Relaxed structures: SrFI on ZrNBr

In the stack, the two sheets are strained by up to about 3% to share a cell.

The stack (Br22F14I14N22Sr14Zr22), relaxed in r2SCAN+rVV10:
108
Lattice="9.5287 0 0 1.2787 13.1651 0 0 0 30.23" pbc="T T F"
Br 4.12 0.805 6.988
Br 0.771 2 6.988
Br 6.951 3.198 6.988
Br 3.602 4.395 6.988
Br 9.782 5.592 6.988
Br 6.435 6.788 6.988
Br 3.085 7.986 6.988
Br 9.265 9.183 6.988
Br 5.917 10.38 6.988
Br 2.567 11.576 6.988
Br 8.748 12.775 6.988
Zr 9.528 0.001 8.972
Zr 6.18 1.198 8.972
Zr 2.831 2.396 8.972
Zr 9.01 3.59 8.973
Zr 5.663 4.788 8.972
Zr 2.314 5.986 8.971
Zr 8.495 7.184 8.971
Zr 5.145 8.38 8.972
Zr 1.795 9.575 8.972
Zr 7.975 10.773 8.972
Zr 4.626 11.972 8.972
N 2.053 0.427 9.415
N 8.233 1.623 9.416
N 4.884 2.82 9.415
N 1.535 4.017 9.415
N 7.717 5.213 9.414
N 4.368 6.411 9.413
N 1.019 7.607 9.414
N 7.199 8.805 9.414
N 3.849 10.003 9.414
N 10.029 11.198 9.414
N 6.681 12.396 9.415
N 6.187 1.171 11.145
N 2.838 2.365 11.145
N 9.018 3.56 11.145
N 5.67 4.758 11.143
N 2.322 5.956 11.14
N 8.501 7.155 11.138
N 5.152 8.351 11.141
N 1.801 9.546 11.143
N 7.982 10.744 11.144
N 4.635 11.942 11.143
N 1.286 13.138 11.144
Zr 2.06 0.397 11.586
Zr 8.241 1.594 11.589
Zr 4.891 2.791 11.587
Zr 1.544 3.99 11.585
Zr 7.724 5.186 11.582
Zr 4.375 6.382 11.583
Zr 1.025 7.578 11.584
Zr 7.205 8.775 11.584
Zr 3.857 9.972 11.584
Zr 10.036 11.168 11.585
Zr 6.688 12.366 11.586
Br 9.785 5.587 13.55
Br 4.121 0.79 13.579
Br 0.772 1.988 13.585
Br 6.95 3.188 13.583
Br 3.601 4.389 13.568
Br 6.442 6.776 13.551
Br 3.091 7.97 13.567
Br 9.264 9.167 13.577
Br 5.908 10.363 13.571
Br 2.561 11.558 13.562
Br 8.746 12.755 13.569
I 7.89 1.114 17.238
I 3.989 2.986 17.242
I 1.808 8.636 17.241
I 7.447 10.516 17.239
I 3.546 12.399 17.244
I 9.612 4.864 17.258
I 5.704 6.753 17.259
Sr 5.075 0.171 18.886
Sr 1.173 2.05 18.886
Sr 6.8 3.93 18.887
Sr 2.899 5.812 18.888
Sr 8.528 7.694 18.888
Sr 4.627 9.575 18.887
Sr 10.254 11.455 18.887
F 0.309 0.169 20.24
F 3.123 1.11 20.221
F 5.938 2.05 20.24
F 8.75 2.988 20.221
F 2.037 3.931 20.24
F 4.851 4.871 20.222
F 7.664 5.811 20.239
F 0.949 6.751 20.219
F 3.762 7.694 20.24
F 6.578 8.633 20.219
F 9.391 9.573 20.24
F 2.676 10.513 20.219
F 5.491 11.454 20.241
F 8.303 12.394 20.219
Sr 7.888 1.11 21.573
Sr 3.987 2.991 21.574
Sr 9.614 4.871 21.573
Sr 5.714 6.752 21.573
Sr 1.813 8.633 21.573
Sr 7.44 10.514 21.574
Sr 3.539 12.395 21.573
I 5.074 0.17 23.219
I 1.173 2.051 23.219
I 6.801 3.931 23.22
I 2.9 5.812 23.219
I 8.527 7.693 23.219
I 4.626 9.574 23.219
I 10.254 11.454 23.219
